Relaxed surfaces of Ti3Tc4Nb (I4/mmm)

Miller indices refer to the conventional cell with roughly a = 4.4 Å, c = 12.5 Å. A slab's termination, or an adsorbate's site, needn't be the most stable one. Unless it was free, the lattice is the bulk crystal's, which may come from another functional.

A (114) slab (5 Nb, 20 Tc and 15 Ti atoms), relaxed in r2SCAN:
40
Lattice="6.2254 0 0 3.1127 8.8049 0 0 0 23.6077" pbc="T T F"
Tc 4.666 4.419 7.449
Tc 7.785 4.419 7.449
Tc 4.682 8.798 7.434
Tc 7.768 8.798 7.434
Ti 6.225 2.134 7.489
Ti 3.113 2.206 7.519
Nb 3.113 6.646 7.466
Ti 6.225 6.639 7.476
Ti 6.225 0.008 9.642
Tc 1.555 2.185 9.587
Tc 4.671 2.185 9.587
Ti 3.113 4.41 9.594
Nb 6.225 4.41 9.597
Tc 4.663 6.623 9.589
Tc 7.787 6.623 9.589
Ti 6.225 8.789 9.626
Nb 3.113 2.202 11.804
Ti 6.225 2.202 11.804
Tc 4.67 4.412 11.798
Tc 7.781 4.412 11.798
Ti 3.113 6.593 11.784
Ti 6.225 6.616 11.824
Tc 4.668 8.797 11.81
Tc 7.783 8.797 11.81
Tc 1.555 2.22 14.021
Tc 4.671 2.22 14.021
Ti 3.113 4.421 13.982
Ti 6.225 4.397 13.966
Tc 4.675 6.586 14.018
Tc 7.776 6.586 14.018
Nb 3.113 8.8 14.011
Ti 6.225 8.799 14.014
Ti 3.113 2.199 16.089
Ti 6.225 2.271 16.118
Ti 3.113 6.57 16.131
Nb 6.225 6.564 16.142
Tc 1.57 4.412 16.174
Tc 4.656 4.412 16.174
Tc 4.672 8.791 16.158
Tc 7.779 8.791 16.158

A (100) slab (5 Nb, 20 Tc and 15 Ti atoms), relaxed in r2SCAN:
40
Lattice="4.402 0 0 0 12.4531 0 0 0 23.584" pbc="T T F"
Tc 2.201 1.563 7.422
Tc 2.201 4.662 7.437
Tc 2.201 7.791 7.437
Tc 2.201 10.89 7.422
Ti 0 0 7.458
Ti 0 3.098 7.496
Nb 0 6.227 7.451
Ti 0 9.355 7.496
Nb 2.201 0 9.587
Tc 0 1.564 9.579
Ti 2.201 3.133 9.611
Tc 0 4.669 9.573
Ti 2.201 6.227 9.598
Tc 0 7.784 9.573
Ti 2.201 9.32 9.611
Tc 0 10.889 9.579
Ti 0 0 11.792
Tc 2.201 1.559 11.792
Ti 0 3.094 11.792
Tc 2.201 4.66 11.792
Nb 0 6.227 11.792
Tc 2.201 7.793 11.792
Ti 0 9.359 11.792
Tc 2.201 10.894 11.792
Nb 2.201 0 13.997
Tc 0 1.564 14.005
Ti 2.201 3.133 13.973
Tc 0 4.669 14.011
Ti 2.201 6.227 13.986
Tc 0 7.784 14.011
Ti 2.201 9.32 13.973
Tc 0 10.889 14.005
Ti 0 0 16.126
Ti 0 3.098 16.088
Tc 2.201 4.662 16.147
Nb 0 6.227 16.133
Tc 2.201 7.791 16.147
Ti 0 9.355 16.088
Tc 2.201 1.563 16.162
Tc 2.201 10.89 16.162

A (101) slab (6 Nb, 24 Tc and 18 Ti atoms), relaxed in r2SCAN:
48
Lattice="4.402 0 0 0 13.2082 0 0 0 27.231" pbc="T T F"
Ti 0 0.012 7.626
Tc 2.201 1.454 8.028
Tc 0 8.215 8.18
Ti 0 2.902 8.529
Ti 2.201 9.568 8.545
Tc 2.201 4.382 8.979
Tc 0 11.003 8.995
Nb 0 5.886 9.446
Nb 2.201 12.473 9.499
Tc 2.201 7.353 9.876
Tc 0 0.744 10
Ti 2.201 2.211 10.507
Ti 0 8.818 10.535
Tc 0 3.684 10.975
Tc 2.201 10.256 11.029
Ti 2.201 5.151 11.495
Ti 0 11.732 11.596
Tc 0 6.612 12.011
Tc 2.201 -0.001 12.076
Ti 0 1.454 12.593
Ti 2.201 8.056 12.576
Tc 2.201 2.936 13.067
Tc 0 9.521 13.124
Nb 0 4.417 13.577
Nb 2.201 10.994 13.654
Tc 2.201 5.89 14.107
Tc 0 12.475 14.164
Ti 2.201 0.749 14.638
Ti 0 7.355 14.655
Tc 0 2.204 15.155
Tc 2.201 8.799 15.22
Ti 2.201 3.679 15.635
Ti 0 10.26 15.736
Tc 0 5.155 16.202
Tc 2.201 11.727 16.256
Ti 2.201 6.594 16.696
Ti 0 13.2 16.724
Tc 2.201 1.458 17.231
Tc 0 8.058 17.355
Nb 0 2.938 17.732
Nb 2.201 9.525 17.785
Tc 2.201 4.408 18.236
Tc 0 11.029 18.252
Ti 0 5.843 18.686
Ti 2.201 12.509 18.702
Tc 2.201 7.196 19.051
Tc 0 0.749 19.203
Ti 2.201 2.19 19.605

A (112) slab (8 Nb, 32 Tc and 24 Ti atoms), relaxed in r2SCAN:
64
Lattice="6.2254 0 0 0 13.9225 0 0 0 25.9311" pbc="T T F"
Ti 0 2.552 7.631
Ti 3.113 2.637 7.657
Tc 1.576 0.67 8.168
Tc 4.65 0.67 8.168
Tc 1.611 7.689 8.299
Tc 4.614 7.689 8.299
Nb 0 5.733 8.733
Ti 3.113 5.692 8.789
Nb 0 12.518 8.843
Ti 3.113 12.509 8.852
Tc 1.545 3.463 9.434
Tc 4.68 3.463 9.434
Tc 1.551 10.443 9.447
Tc 4.675 10.443 9.447
Ti 0 8.392 10.202
Ti 3.113 8.35 10.217
Ti 0 1.379 10.281
Ti 3.113 1.35 10.275
Tc 1.55 6.262 10.854
Tc 4.675 6.262 10.854
Tc 1.549 13.212 10.874
Tc 4.676 13.212 10.874
Ti 0 4.188 11.558
Nb 3.113 4.183 11.573
Ti 0 11.141 11.574
Nb 3.113 11.136 11.569
Tc 1.557 2.08 12.286
Tc 4.668 2.08 12.286
Tc 1.553 9.054 12.281
Tc 4.673 9.054 12.281
Ti 0 6.964 12.915
Ti 3.113 6.993 12.947
Ti 3.113 0 13.016
Ti 0 13.892 12.984
Tc 1.556 4.883 13.645
Tc 4.67 4.883 13.645
Tc 1.56 11.831 13.65
Tc 4.665 11.831 13.65
Nb 0 2.781 14.358
Ti 3.113 2.775 14.373
Nb 0 9.75 14.362
Ti 3.113 9.745 14.357
Tc 1.563 0.701 15.077
Tc 4.663 0.701 15.077
Tc 1.564 7.674 15.057
Tc 4.662 7.674 15.057
Ti 0 5.613 15.657
Ti 3.113 5.584 15.65
Ti 0 12.536 15.714
Ti 3.113 12.494 15.73
Tc 1.567 3.501 16.497
Tc 4.658 3.501 16.497
Tc 1.562 10.443 16.484
Tc 4.663 10.443 16.484
Ti 0 1.271 17.142
Ti 0 8.377 17.079
Nb 3.113 8.368 17.088
Nb 3.113 1.23 17.198
Tc 1.501 13.197 17.632
Tc 4.724 13.197 17.632
Tc 1.537 6.293 17.763
Tc 4.688 6.293 17.763
Ti 0 4.326 18.274
Ti 3.113 4.411 18.3

A (116) slab (12 Nb, 48 Tc and 36 Ti atoms), relaxed in r2SCAN:
96
Lattice="6.2254 0 0 0 22.4472 0 0 0 25.1679" pbc="T T F"
Ti 0 1.916 7.599
Ti 3.113 1.972 7.64
Tc 1.55 3.948 7.952
Tc 4.675 3.948 7.952
Tc 1.565 15.303 7.957
Tc 4.661 15.303 7.957
Ti 0 17.278 8.328
Nb 3.113 17.295 8.308
Ti 0 6.128 8.404
Nb 3.113 6.129 8.391
Tc 1.545 19.447 8.702
Tc 4.681 19.447 8.702
Tc 1.539 8.178 8.764
Tc 4.686 8.178 8.764
Ti 3.113 21.474 9.125
Ti 0 10.328 9.245
Ti 3.113 10.257 9.209
Ti 0 21.472 9.153
Tc 1.55 1.306 9.512
Tc 4.675 1.306 9.512
Tc 1.569 12.456 9.502
Tc 4.657 12.456 9.502
Nb 0 14.65 9.91
Ti 3.113 14.673 9.898
Nb 0 3.518 10.097
Ti 3.113 3.519 10.096
Tc 1.558 16.877 10.414
Tc 4.667 16.877 10.414
Tc 1.562 5.669 10.493
Tc 4.664 5.669 10.493
Ti 0 7.766 10.944
Ti 0 18.986 10.878
Ti 3.113 19.017 10.895
Ti 3.113 7.786 10.965
Tc 1.557 9.92 11.295
Tc 4.668 9.92 11.295
Tc 1.556 21.146 11.261
Tc 4.669 21.146 11.261
Nb 3.113 12.083 11.648
Ti 0 0.851 11.704
Nb 3.113 0.862 11.706
Ti 0 12.073 11.66
Tc 1.553 14.225 12.086
Tc 4.673 14.225 12.086
Tc 1.558 3.03 12.172
Tc 4.667 3.03 12.172
Ti 0 16.381 12.528
Ti 3.113 16.371 12.486
Ti 3.113 5.206 12.64
Ti 0 5.216 12.682
Tc 1.554 18.556 12.996
Tc 4.671 18.556 12.996
Tc 1.56 7.362 13.082
Tc 4.665 7.362 13.082
Nb 0 9.503 13.52
Ti 3.113 9.514 13.508
Nb 0 20.725 13.462
Ti 3.113 20.736 13.463
Tc 1.557 0.441 13.907
Tc 4.669 0.441 13.907
Tc 1.555 11.667 13.873
Tc 4.67 11.667 13.873
Ti 0 13.801 14.203
Ti 3.113 13.821 14.224
Ti 0 2.57 14.273
Ti 3.113 2.601 14.289
Tc 1.551 15.918 14.675
Tc 4.675 15.918 14.675
Tc 1.554 4.71 14.754
Tc 4.671 4.71 14.754
Ti 0 18.067 15.072
Nb 3.113 18.069 15.07
Ti 0 6.914 15.27
Nb 3.113 6.937 15.258
Tc 1.544 9.131 15.666
Tc 4.681 9.131 15.666
Tc 1.563 20.281 15.656
Tc 4.663 20.281 15.656
Ti 3.113 11.258 15.923
Ti 0 0.113 16.042
Ti 3.113 0.115 16.014
Ti 0 11.329 15.959
Tc 1.574 13.409 16.404
Tc 4.652 13.409 16.404
Tc 1.568 2.139 16.466
Tc 4.657 2.139 16.466
Ti 3.113 4.308 16.84
Nb 0 15.458 16.777
Ti 3.113 15.458 16.764
Nb 0 4.292 16.86
Tc 1.548 6.283 17.21
Tc 4.677 6.283 17.21
Tc 1.563 17.638 17.216
Tc 4.663 17.638 17.216
Ti 0 19.615 17.528
Ti 3.113 19.671 17.569

A (314) slab (8 Nb, 32 Tc and 24 Ti atoms), relaxed in r2SCAN:
64
Lattice="6.9612 0 0 2.7837 13.6392 0 0 0 23.6887" pbc="T T F"
Nb 7.073 2.921 7.541
Tc 4.88 1.17 7.559
Tc 2.084 4.545 7.572
Ti 4.25 6.32 7.594
Tc 6.252 7.958 7.571
Ti 8.454 9.694 7.566
Tc 3.511 11.339 7.567
Ti 5.609 13.15 7.572
Tc 0.722 0.599 8.63
Tc 4.888 3.996 8.631
Tc 2.106 7.377 8.642
Tc 6.285 10.82 8.619
Nb 8.384 12.522 8.65
Ti 2.823 2.29 8.718
Ti 6.975 5.709 8.692
Ti 4.178 9.096 8.732
Ti 5.558 1.697 9.919
Tc 7.65 3.4 9.932
Ti 2.752 5.106 9.947
Nb 6.956 8.511 9.95
Tc 2.087 10.212 9.932
Ti 4.177 11.92 9.935
Tc 6.245 13.635 9.919
Tc 4.848 6.804 9.951
Ti 1.375 1.138 11.182
Tc 3.474 2.847 11.2
Nb 5.566 4.544 11.208
Tc 7.666 6.247 11.21
Ti 2.797 7.944 11.223
Tc 4.874 9.665 11.194
Ti 6.96 11.371 11.176
Tc 9.061 13.076 11.174
Nb 4.181 0.571 12.481
Tc 6.273 2.267 12.489
Ti 1.411 3.977 12.507
Tc 3.47 5.678 12.514
Ti 5.57 7.383 12.512
Tc 7.657 9.089 12.494
Ti 2.772 10.81 12.465
Tc 4.865 12.506 12.479
Ti 0.034 0.008 13.742
Nb 5.575 10.243 13.739
Tc 7.683 11.949 13.737
Tc 2.097 1.715 13.756
Ti 4.189 3.417 13.77
Tc 6.286 5.119 13.77
Ti 8.354 6.834 13.753
Tc 3.482 8.542 13.757
Ti 6.924 2.824 14.971
Nb 4.147 6.232 15.039
Ti 8.352 9.658 14.956
Tc 3.463 11.377 15.047
Ti 5.555 13.044 14.997
Tc 4.859 1.119 15.058
Tc 2.064 4.516 15.059
Tc 6.245 7.933 15.07
Tc 0.702 0.569 16.116
Nb 2.674 2.194 16.148
Tc 4.867 3.944 16.13
Ti 6.922 5.604 16.117
Tc 2.059 7.414 16.122
Ti 4.077 9.06 16.123
Tc 6.278 10.795 16.118
Ti 8.281 12.434 16.095

A (104) slab (8 Nb, 32 Tc and 24 Ti atoms), relaxed in r2SCAN:
64
Lattice="4.402 0 0 0 21.5667 0 0 0 23.7027" pbc="T T F"
Ti 0 1.631 7.57
Tc 0 4.516 7.567
Nb 0 7.113 7.553
Tc 0 9.839 7.574
Ti 0 12.469 7.594
Tc 0 15.295 7.557
Ti 0 17.942 7.583
Tc 0 20.669 7.591
Tc 2.201 2.658 8.631
Tc 2.201 8.071 8.636
Tc 2.201 13.438 8.63
Ti 2.201 5.374 8.692
Ti 2.201 10.728 8.696
Nb 2.201 16.172 8.681
Tc 2.201 18.883 8.65
Ti 2.201 21.55 8.752
Nb 0 3.608 9.95
Tc 0 6.329 9.938
Tc 0 11.685 9.927
Ti 0 14.404 9.917
Tc 0 17.111 9.94
Tc 0 0.903 9.956
Ti 0 9.012 9.957
Ti 0 19.781 9.956
Ti 2.201 1.804 11.211
Tc 2.201 4.501 11.201
Ti 2.201 7.185 11.19
Tc 2.201 9.873 11.193
Nb 2.201 12.586 11.19
Tc 2.201 15.284 11.19
Ti 2.201 17.985 11.228
Tc 2.201 20.651 11.223
Tc 0 2.711 12.51
Ti 0 5.398 12.512
Tc 0 8.082 12.501
Ti 0 10.779 12.492
Tc 0 13.499 12.48
Ti 0 16.165 12.474
Tc 0 18.866 12.513
Nb 0 21.564 12.512
Ti 2.201 3.572 13.746
Tc 2.201 11.68 13.747
Ti 2.201 14.369 13.747
Tc 2.201 0.898 13.775
Tc 2.201 6.254 13.764
Nb 2.201 8.975 13.753
Tc 2.201 17.038 13.762
Ti 2.201 19.746 13.786
Ti 0 1.855 15.007
Ti 0 7.209 15.011
Ti 0 12.599 14.951
Nb 0 17.978 15.021
Tc 0 4.512 15.067
Tc 0 9.925 15.072
Tc 0 15.266 15.053
Tc 0 20.712 15.072
Ti 2.201 0.114 16.109
Tc 2.201 2.744 16.129
Tc 2.201 8.067 16.135
Ti 2.201 10.952 16.133
Tc 2.201 13.481 16.112
Ti 2.201 16.208 16.12
Tc 2.201 18.855 16.146
Nb 2.201 5.47 16.15

A (103) slab (8 Nb, 32 Tc and 24 Ti atoms), relaxed in r2SCAN:
64
Lattice="8.804 0 0 -2.201 9.0758 0 0 0 26.8602" pbc="T T F"
Ti -0.001 0.088 7.684
Tc 6.609 6.51 7.947
Tc 2.202 6.269 7.984
Ti 6.635 3.743 8.328
Ti 2.173 3.768 8.306
Tc 2.172 1.005 8.609
Tc 6.629 1.01 8.611
Nb 4.4 7.44 8.924
Nb 0.003 7.46 8.926
Tc 4.404 4.773 9.246
Tc -0.005 4.803 9.266
Ti -0.001 2.134 9.712
Ti 4.406 2.087 9.688
Tc 2.2 8.546 9.959
Tc 6.601 8.577 10.075
Ti 2.203 5.872 10.408
Ti 6.602 5.899 10.403
Tc 6.603 3.208 10.747
Tc 2.201 3.201 10.753
Ti 2.213 0.545 11.17
Ti 6.592 0.543 11.169
Tc 0.009 6.954 11.532
Tc 4.394 6.951 11.524
Nb 4.399 4.278 11.922
Nb 0.003 4.288 11.951
Tc 0 1.615 12.29
Tc 4.403 1.601 12.273
Ti 2.201 7.993 12.665
Ti 6.603 7.993 12.668
Tc 2.207 5.348 13.068
Tc 6.596 5.348 13.057
Ti 2.21 2.669 13.436
Ti 6.594 2.672 13.424
Tc 0.007 9.069 13.803
Tc 4.396 9.069 13.792
Ti 0 6.424 14.193
Ti 4.402 6.423 14.196
Tc 0 3.726 14.57
Tc 4.401 3.74 14.587
Nb -0.003 1.053 14.909
Nb 4.405 1.063 14.938
Tc 2.209 7.466 15.336
Tc 6.594 7.463 15.328
Ti 2.212 4.798 15.692
Ti 6.591 4.796 15.69
Tc 2.201 2.133 16.113
Tc 6.603 2.14 16.107
Ti 0.001 8.518 16.457
Ti 4.4 8.545 16.452
Tc 0.002 5.84 16.785
Tc 4.404 5.871 16.901
Ti 0.001 3.207 17.148
Ti 4.398 3.253 17.172
Tc 0.005 0.538 17.594
Tc 4.4 0.568 17.614
Nb 2.203 6.977 17.936
Nb 6.6 6.957 17.935
Tc 2.175 4.331 18.25
Tc 6.632 4.336 18.251
Ti 2.169 1.598 18.532
Ti 6.631 1.573 18.555
Tc -0.006 7.906 18.913
Tc 4.401 8.148 18.876
Ti 0.001 5.253 19.177

A (105) slab (10 Nb, 40 Tc and 30 Ti atoms), relaxed in r2SCAN:
80
Lattice="4.402 0 0 0 25.2888 0 0 0 25.6185" pbc="T T F"
Nb 0 3.198 7.507
Tc 0 5.619 7.766
Ti 0 8.437 8.084
Tc 2.201 17.726 8.1
Ti 2.201 20.991 8.157
Tc 0 11.17 8.318
Tc 2.201 23.665 8.342
Ti 2.201 1.063 8.589
Ti 0 13.859 8.597
Tc 2.201 3.822 8.688
Tc 0 16.589 8.801
Ti 2.201 6.465 8.991
Ti 0 19.068 9.112
Tc 2.201 9.203 9.195
Tc 0 21.784 9.293
Nb 2.201 11.936 9.525
Nb 0 24.455 9.547
Tc 0 1.922 9.722
Tc 2.201 14.618 9.775
Ti 0 4.625 10.109
Tc 0 7.323 10.276
Tc 2.201 19.89 10.343
Ti 2.201 17.228 10.364
Ti 0 10.051 10.579
Ti 2.201 22.618 10.665
Tc 2.201 0.016 10.893
Tc 0 12.72 10.889
Ti 2.201 2.662 11.163
Ti 0 15.303 11.245
Tc 2.201 5.381 11.393
Tc 0 17.998 11.523
Nb 2.201 8.091 11.643
Nb 0 20.691 11.775
Tc 2.201 10.775 11.938
Tc 0 23.376 11.996
Ti 0 0.769 12.275
Ti 2.201 13.409 12.294
Tc 0 3.441 12.501
Tc 2.201 16.029 12.623
Ti 0 6.135 12.723
Ti 2.201 18.774 12.896
Tc 0 8.88 12.995
Tc 2.201 21.468 13.118
Ti 0 11.5 13.324
Ti 2.201 24.14 13.344
Tc 2.201 1.533 13.622
Tc 0 14.134 13.681
Nb 2.201 4.218 13.844
Nb 0 16.818 13.975
Tc 2.201 6.911 14.096
Tc 0 19.528 14.226
Ti 2.201 9.606 14.374
Ti 0 22.247 14.456
Tc 2.201 12.189 14.729
Tc 0 24.893 14.726
Ti 0 2.291 14.954
Ti 2.201 14.858 15.039
Tc 0 5.019 15.276
Ti 0 7.681 15.255
Tc 2.201 17.586 15.343
Ti 2.201 20.284 15.51
Tc 0 10.291 15.843
Tc 2.201 22.987 15.897
Nb 2.201 0.455 16.071
Nb 0 12.973 16.093
Tc 2.201 3.126 16.325
Tc 0 15.706 16.424
Ti 2.201 5.841 16.506
Ti 0 18.444 16.628
Tc 2.201 8.32 16.818
Tc 0 21.087 16.931
Ti 2.201 11.05 17.022
Ti 0 23.846 17.03
Tc 0 1.244 17.277
Tc 2.201 13.739 17.301
Ti 0 3.919 17.462
Tc 0 7.183 17.519
Ti 2.201 16.472 17.534
Tc 2.201 19.29 17.852
Nb 2.201 21.711 18.112

A (213) slab (6 Nb, 24 Tc and 18 Ti atoms), relaxed in r2SCAN with the first 18 atoms held:
48
Lattice="6.9612 0 0 1.3918 9.7443 0 0 0 25.2199" pbc="T T F"
Tc 2.083 2.685 10.715
Ti 6.977 0.992 10.947
Tc 6.273 9.047 11.166
Nb 4.178 7.358 11.385
Tc 2.083 5.668 11.604
Ti 6.948 3.979 11.823
Tc 4.881 2.286 12.056
Ti 2.786 0.596 12.275
Tc 2.083 8.651 12.494
Ti 6.977 6.958 12.726
Tc 4.881 5.269 12.945
Nb 2.786 3.579 13.164
Tc 0.691 1.89 13.383
Ti 5.556 0.201 13.602
Tc 4.881 8.252 13.834
Ti 2.786 6.562 14.053
Tc 7.652 4.873 14.272
Ti 5.585 3.18 14.505
Ti 2.669 8.562 7.643
Tc 7.622 6.87 7.797
Nb 5.625 5.248 7.954
Tc 3.525 3.56 8.216
Ti 1.38 1.885 8.422
Tc 6.339 0.094 8.523
Ti 5.648 8.157 8.76
Tc 3.471 6.497 8.906
Ti 1.43 4.795 9.219
Tc 6.292 3.104 9.361
Nb 4.218 1.424 9.585
Tc 3.48 9.469 9.789
Ti 1.358 7.739 10.111
Tc 6.244 6.056 10.273
Ti 4.177 4.362 10.496
Tc 3.504 1.499 14.727
Nb 2.791 9.556 14.939
Tc 7.666 7.84 15.16
Ti 5.564 6.156 15.334
Tc 3.47 4.468 15.651
Ti 1.359 2.752 15.824
Tc 6.248 1.094 16.084
Ti 5.563 9.123 16.223
Tc 3.469 7.419 16.519
Nb 1.36 5.73 16.671
Tc 6.264 4.072 16.807
Ti 4.142 2.322 16.988
Tc 2.074 0.673 17.224
Ti 1.316 8.662 17.431
Tc 6.201 6.955 17.535

A (102) slab (6 Nb, 24 Tc and 18 Ti atoms), relaxed in r2SCAN:
48
Lattice="4.402 0 0 0 15.2509 0 0 0 25.5546" pbc="T T F"
Tc 2.201 1.267 7.722
Tc 2.201 8.933 7.738
Ti 0 2.481 8.413
Ti 2.201 6.416 8.388
Ti 0 10.151 8.445
Nb 2.201 13.974 8.391
Tc 2.201 3.779 9.166
Tc 0 7.646 9.165
Tc 2.201 11.428 9.191
Tc 0 15.237 9.167
Nb 0 5.1 10.039
Ti 2.201 1.268 10.136
Ti 2.201 8.871 10.138
Ti 0 12.712 10.076
Tc 2.201 6.366 10.932
Tc 2.201 13.983 10.928
Tc 0 2.529 10.959
Tc 0 10.16 10.98
Ti 2.201 3.824 11.838
Ti 0 7.626 11.901
Nb 2.201 11.44 11.882
Ti 0 15.228 11.866
Tc 0 5.095 12.737
Tc 2.201 1.263 12.801
Tc 2.201 8.888 12.818
Tc 0 12.72 12.753
Nb 0 2.543 13.672
Ti 2.201 6.356 13.654
Ti 0 10.158 13.717
Ti 2.201 14.005 13.688
Tc 0 -0.001 14.626
Tc 2.201 3.822 14.574
Tc 0 7.616 14.622
Tc 2.201 11.454 14.595
Ti 0 5.111 15.416
Ti 0 12.714 15.418
Ti 2.201 1.271 15.479
Nb 2.201 8.882 15.516
Tc 0 2.554 16.363
Tc 2.201 6.336 16.389
Tc 0 10.204 16.389
Tc 2.201 13.996 16.388
Ti 2.201 3.831 17.11
Ti 2.201 11.501 17.142
Nb 0 0.008 17.164
Ti 0 7.566 17.166
Tc 0 5.05 17.817
Tc 0 12.715 17.833

A (211) slab (12 Nb, 48 Tc and 36 Ti atoms), relaxed in r2SCAN:
96
Lattice="9.3389 0 0 -4.153 13.2886 0 0 0 26.4469" pbc="T T F"
Nb -0.139 8.734 7.546
Tc 6.876 4.145 7.871
Tc 5.008 10.91 7.898
Ti 1.964 6.397 8.069
Ti -0.118 13.09 8.059
Tc -2.563 8.726 8.238
Tc -0.129 2.217 8.329
Ti 4.224 4.108 8.444
Ti 2.188 10.836 8.439
Tc -0.507 6.452 8.584
Tc -2.689 13.111 8.684
Ti 6.263 2.021 8.916
Ti 4.203 8.65 8.914
Tc -0.529 10.782 9.047
Tc 1.51 4.08 9.064
Nb 6.251 6.286 9.27
Nb 4.185 12.978 9.317
Tc 3.619 1.837 9.529
Tc 1.518 8.503 9.502
Ti -1.042 4.047 9.878
Ti -3.095 10.7 9.918
Tc 3.624 6.216 9.962
Tc 1.536 12.879 9.962
Ti 1.057 1.777 10.375
Ti -1.06 8.428 10.352
Tc 3.609 10.605 10.515
Tc 5.678 3.949 10.552
Ti 1.017 6.169 10.833
Ti -1.057 12.821 10.828
Tc 7.791 1.706 11.005
Tc 5.688 8.334 11.018
Nb 3.108 3.887 11.291
Nb 1.027 10.538 11.288
Tc -1.565 6.081 11.497
Tc -3.643 12.722 11.521
Ti 5.207 1.604 11.777
Ti 3.117 8.241 11.78
Tc 0.52 3.825 12.042
Tc -1.545 10.459 12.039
Ti 5.185 5.991 12.223
Ti 3.106 12.647 12.246
Tc 2.63 1.531 12.515
Tc 0.529 8.177 12.499
Ti 7.249 3.74 12.738
Ti 5.167 10.38 12.738
Tc 2.598 5.92 12.959
Tc 0.527 12.565 12.976
Nb 0.008 1.465 13.222
Nb -2.084 8.095 13.225
Tc 4.665 3.641 13.488
Tc 2.583 10.284 13.471
Ti 0.013 5.821 13.709
Ti -2.058 12.47 13.709
Tc 6.734 1.383 13.948
Tc 4.632 8.03 13.931
Ti 2.077 3.57 14.224
Ti 0.003 10.203 14.201
Tc 6.743 5.736 14.405
Tc 4.655 12.391 14.408
Ti 4.145 1.319 14.667
Ti 2.055 7.957 14.67
Tc -2.587 10.128 14.926
Tc -0.512 3.479 14.95
Nb 4.154 5.674 15.156
Nb 2.082 12.312 15.159
Tc 1.574 1.227 15.429
Tc -0.529 7.854 15.442
Ti 6.245 3.392 15.614
Ti 4.166 10.029 15.619
Tc 1.585 5.612 15.895
Tc -0.5 12.245 15.932
Ti 8.322 1.133 16.095
Ti 6.205 7.783 16.072
Tc 3.638 3.345 16.485
Tc 1.573 9.971 16.485
Ti -3.135 12.15 16.529
Ti -1.035 5.514 16.569
Tc 5.744 1.058 16.945
Tc 3.644 7.724 16.918
Nb -1.076 9.872 17.13
Nb 1.011 3.275 17.177
Tc 5.752 5.481 17.383
Tc 3.638 12.068 17.4
Ti 3.059 0.91 17.533
Ti 1 7.54 17.531
Tc 5.799 9.739 17.763
Tc 7.769 3.109 17.863
Ti 3.038 5.452 18.003
Ti 0.921 12.013 18.008
Tc -1.947 7.343 18.118
Tc 0.486 0.835 18.209
Ti 5.298 3.163 18.378
Ti 3.228 9.759 18.388
Tc -1.899 11.939 18.549
Tc 0.386 5.415 18.576
Nb 7.402 0.826 18.901
